Relaxed structures: MgLaPtIn3

In MgLaPtIn3, a fraction x of the La atoms was replaced by Pr. Every composition used one cell of 12 atoms with 2 of these sites, and the atoms and the lattice relaxed.

MgLaPtIn3 (Pmma), relaxed in PBEsol (VASP):
{"group": "Pmma", "cell": {"a": 8.298, "b": 4.352, "c": 7.502}, "sites": [["In", "2f", 0.25, 0.5, 0.0573], ["In", "4j", 0.056, 0.5, 0.6924], ["La", "2e", 0.25, 0, 0.3929], ["Mg", "2a", 0, 0, 0], ["Pt", "2e", 0.25, 0, 0.794]]}
